Relaxed structures from a DFT study of C at the coincidence interface of Ru(0001) with N-terminated wurtzite AlN(000-1)

They can include metastable forms and reference structures, such as a clean host or a free molecule. Learned potentials proposed many of the starting structures, and made any amorphous part.

A slab (Al36CN36Ru84, net moment 3.7 μB), relaxed in r2SCAN with the first 30 atoms held:
157
Lattice="8.1129 4.684 0 -8.1129 4.684 0 0 0 36.14" pbc="T T F"
N 0.907 1.561 13.848
N -1.787 3.129 13.848
N 3.621 3.129 13.848
N -4.502 4.696 13.848
N 0.906 4.696 13.848
N 6.315 4.696 13.848
N -1.798 6.245 13.848
N 3.611 6.245 13.848
N 0.917 7.813 13.848
Al -2.706 1.585 14.47
Al 2.703 1.585 14.47
Al -5.38 3.128 14.47
Al 0.029 3.128 14.47
Al -2.706 4.672 14.47
Al 2.702 4.672 14.47
Al -0.001 6.269 14.47
Al -2.675 7.812 14.47
Al -0.002 9.356 14.47
Ru -3.597 3.128 16.94
Ru 1.811 3.128 16.94
Ru -0.893 7.812 16.94
Ru 0.455 0.797 16.967
Ru -0.9 3.12 16.967
Ru 4.509 3.12 16.967
Ru -4.939 5.469 16.967
Ru -2.249 5.481 16.967
Ru 0.47 5.468 16.967
Ru 3.16 5.481 16.967
Ru 5.879 5.468 16.967
Ru 1.804 7.804 16.967
C 0.014 6.249 5.065
N 0.008 6.251 6.263
N -0.001 0.01 6.569
N -5.391 3.12 6.584
N -0.003 3.125 6.585
N 5.42 3.14 6.584
N -2.695 4.679 6.568
N 2.721 4.696 6.568
N -2.696 1.567 6.67
N 2.713 1.567 6.673
Al 0.851 1.562 6.971
Al -1.778 3.17 6.974
Al 3.64 3.182 6.97
Al 1.01 4.527 7.023
Al -4.465 4.641 6.97
Al 6.346 4.655 6.974
Al -1.985 6.246 7.023
Al 3.571 6.245 6.974
Al 1.001 7.98 7.023
N 0.922 1.569 8.939
N -1.799 3.117 8.941
N 3.61 3.117 8.939
N -4.506 4.7 8.939
N 0.895 4.715 8.91
N 6.311 4.701 8.941
N -1.766 6.252 8.91
N 3.627 6.252 8.94
N 0.897 7.787 8.91
Al 0.003 0.009 9.437
Al -5.394 3.125 9.44
Al 0.004 3.126 9.441
Al 5.418 3.135 9.441
Al -2.696 4.683 9.437
Al 2.718 4.692 9.437
Al -2.696 1.568 9.474
Al 2.713 1.568 9.473
Al 0.008 6.252 9.495
N -2.697 1.569 11.397
N 2.712 1.569 11.395
N -5.402 3.128 11.375
N 0.012 3.132 11.376
N -8.104 4.685 11.373
N -2.695 4.691 11.373
N 2.708 4.688 11.373
N 0.008 6.253 11.396
N -2.692 7.809 11.376
Al 0.907 1.564 11.918
Al -1.79 3.131 11.919
Al 3.618 3.13 11.918
Al -4.499 4.691 11.918
Al 0.911 4.689 11.928
Al 6.319 4.69 11.92
Al -1.801 6.248 11.928
Al 3.61 6.248 11.919
Al 0.915 7.817 11.928
Ru -0.892 1.567 19.045
Ru 1.835 1.571 19.042
Ru -4.957 3.888 19.042
Ru -2.259 3.928 19.042
Ru 0.452 3.888 19.043
Ru 3.149 3.928 19.042
Ru 5.861 3.888 19.043
Ru -3.596 6.251 19.045
Ru -0.87 6.255 19.042
Ru 1.812 6.251 19.045
Ru 4.539 6.255 19.042
Ru 0.445 8.612 19.042
Ru 0.465 0.794 21.161
Ru -3.597 3.128 21.162
Ru -0.902 3.129 21.161
Ru 1.812 3.128 21.162
Ru 4.506 3.129 21.161
Ru -4.946 5.462 21.161
Ru -2.239 5.478 21.161
Ru 0.463 5.462 21.161
Ru 3.17 5.478 21.161
Ru 5.871 5.462 21.161
Ru -0.893 7.812 21.162
Ru 1.802 7.813 21.161
Ru -0.893 1.566 23.306
Ru 1.813 1.567 23.308
Ru -4.951 3.907 23.307
Ru -2.247 3.91 23.308
Ru 0.458 3.907 23.307
Ru 3.162 3.91 23.308
Ru 5.867 3.907 23.307
Ru -3.597 6.25 23.306
Ru -0.892 6.251 23.308
Ru 1.811 6.25 23.306
Ru 4.517 6.251 23.308
Ru 0.458 8.594 23.308
Ru 0.459 0.785 25.447
Ru -3.597 3.129 25.447
Ru -0.891 3.128 25.447
Ru 1.811 3.129 25.447
Ru 4.517 3.128 25.447
Ru -4.95 5.471 25.447
Ru -2.246 5.469 25.447
Ru 0.459 5.471 25.447
Ru 3.163 5.469 25.447
Ru 5.867 5.471 25.447
Ru -0.893 7.813 25.447
Ru 1.813 7.812 25.447
Ru -0.89 1.569 27.58
Ru 1.814 1.568 27.581
Ru -4.947 3.91 27.58
Ru -2.243 3.911 27.581
Ru 0.462 3.91 27.58
Ru 3.166 3.911 27.581
Ru 5.871 3.91 27.58
Ru -3.595 6.253 27.58
Ru -0.89 6.252 27.581
Ru 1.814 6.253 27.58
Ru 4.518 6.252 27.581
Ru 0.462 8.595 27.581
Ru 0.463 0.788 29.626
Ru -3.595 3.13 29.626
Ru -0.891 3.13 29.626
Ru 1.814 3.13 29.626
Ru 4.518 3.13 29.626
Ru -4.946 5.471 29.626
Ru -2.241 5.472 29.626
Ru 0.462 5.471 29.626
Ru 3.167 5.472 29.626
Ru 5.871 5.471 29.626
Ru -0.89 7.814 29.626
Ru 1.814 7.814 29.626
